Relaxed structures: I41/amd Sn(101) on P-6m2 WC(11-20)

3 cells of Sn(101) on 4 of WC(11-20), with [010] along [0001]; the film is strained by +0.9% and −2.9% in the plane and +1.5% along its normal. The learned potential PET-MAD placed the film on the substrate, for up to three pairs of terminations. DFT then relaxed up to 6 Å on each side of the interface, with the rest of the substrate held and the rest of the film rigid, and the same atoms of each slab alone.

The interface (C32Sn30W32), relaxed in r2SCAN+rVV10:
94
Lattice="-5.6658 0 0 -2.8329 -10.0629 0 0 0 38.4" pbc="T T F"
C -7.081 -9.102 7.224
C -4.248 -9.102 7.224
W -5.666 -7.64 7.192
W -2.833 -7.64 7.192
C -4.248 -4.07 7.224
C -1.415 -4.07 7.224
W -5.666 -2.609 7.192
W -2.833 -2.609 7.192
W -5.665 -10.057 8.489
W -2.832 -10.057 8.489
C -7.083 -6.698 8.52
C -4.25 -6.698 8.52
W -5.665 -5.025 8.489
W -2.832 -5.025 8.489
C -4.25 -1.667 8.52
C -1.417 -1.667 8.52
C -7.084 -9.227 9.989
C -4.251 -9.227 9.989
W -5.666 -7.537 9.989
W -2.833 -7.537 9.989
C -4.251 -4.196 9.989
C -1.418 -4.196 9.989
W -5.666 -2.506 9.989
W -2.833 -2.506 9.989
C -7.084 -6.712 11.439
C -4.252 -6.712 11.439
W -5.665 -5.032 11.434
W -2.832 -5.032 11.434
C -4.252 -1.681 11.439
C -1.419 -1.681 11.439
W -5.665 0 11.434
W -2.832 0 11.434
C -7.082 -9.222 12.883
C -4.249 -9.221 12.884
W -5.666 -7.546 12.895
W -2.833 -7.546 12.895
C -4.249 -4.19 12.883
C -1.416 -4.192 12.885
W -5.666 -2.515 12.893
W -2.833 -2.515 12.893
W -5.666 -10.056 14.332
W -2.832 -10.056 14.332
C -7.082 -6.707 14.345
C -4.25 -6.705 14.346
W -5.665 -5.024 14.334
W -2.833 -5.025 14.335
C -4.25 -1.678 14.338
C -1.416 -1.678 14.34
C -7.082 -9.211 15.796
C -4.248 -9.216 15.79
W -5.672 -7.53 15.823
W -2.825 -7.53 15.82
C -4.25 -4.187 15.796
C -1.416 -4.187 15.806
W -5.667 -2.512 15.806
W -2.831 -2.511 15.807
C -7.084 -6.573 17.095
C -4.248 -6.595 17.125
C -4.25 -1.565 17.092
C -1.417 -1.534 17.09
W -5.671 -5.057 17.205
W -2.829 -5.057 17.205
W -5.666 -0.018 17.191
W -2.831 -0.02 17.191
Sn -4.251 -8.194 18.757
Sn -4.253 -2.901 18.813
Sn -1.402 -1.449 19.491
Sn -7.082 -9.118 19.598
Sn -1.415 -4.431 19.625
Sn -4.247 -5.706 20.108
Sn -7.105 -6.887 21.78
Sn -4.27 -9.949 21.987
Sn -4.249 -3.223 21.959
Sn -4.272 -0.389 22.637
Sn -1.417 -3.891 22.744
Sn -4.267 -7.171 22.848
Sn -7.062 -8.184 24.695
Sn -4.229 -4.829 24.695
Sn -1.396 -1.475 24.695
Sn -4.228 -8.667 25.59
Sn -7.061 -5.312 25.59
Sn -4.228 -1.958 25.59
Sn -7.065 -9.712 27.5
Sn -4.232 -6.358 27.5
Sn -1.399 -3.003 27.5
Sn -7.063 -6.846 28.483
Sn -4.23 -3.492 28.483
Sn -1.397 -0.137 28.483
Sn -4.234 -7.711 30.298
Sn -1.402 -4.356 30.298
Sn -4.234 -1.002 30.298
Sn -7.068 -8.243 31.217
Sn -4.235 -4.888 31.217
Sn -1.402 -1.534 31.217

The strained slab of I41/amd Sn(101) alone (Sn30), relaxed in r2SCAN+rVV10:
30
Lattice="-5.6658 0 0 -2.8329 -10.0629 0 0 0 25.6" pbc="T T F"
Sn -4.305 -8.747 6.617
Sn -7.137 -5.392 6.617
Sn -4.304 -2.037 6.617
Sn -7.147 -9.269 7.617
Sn -4.313 -5.915 7.617
Sn -1.48 -2.561 7.617
Sn -7.119 -6.767 9.364
Sn -4.286 -3.413 9.364
Sn -1.454 -0.059 9.364
Sn -4.28 -7.267 10.415
Sn -1.447 -3.912 10.415
Sn -4.28 -0.558 10.415
Sn -7.077 -8.281 12.355
Sn -4.244 -4.927 12.355
Sn -1.411 -1.573 12.355
Sn -4.244 -8.764 13.25
Sn -7.077 -5.41 13.25
Sn -4.244 -2.056 13.25
Sn -7.08 -9.809 15.16
Sn -4.247 -6.455 15.16
Sn -1.415 -3.101 15.16
Sn -7.078 -6.944 16.142
Sn -4.245 -3.589 16.142
Sn -1.412 -0.235 16.142
Sn -4.25 -7.808 17.957
Sn -1.417 -4.454 17.957
Sn -4.25 -1.099 17.957
Sn -7.083 -8.34 18.877
Sn -4.251 -4.986 18.877
Sn -1.418 -1.632 18.877
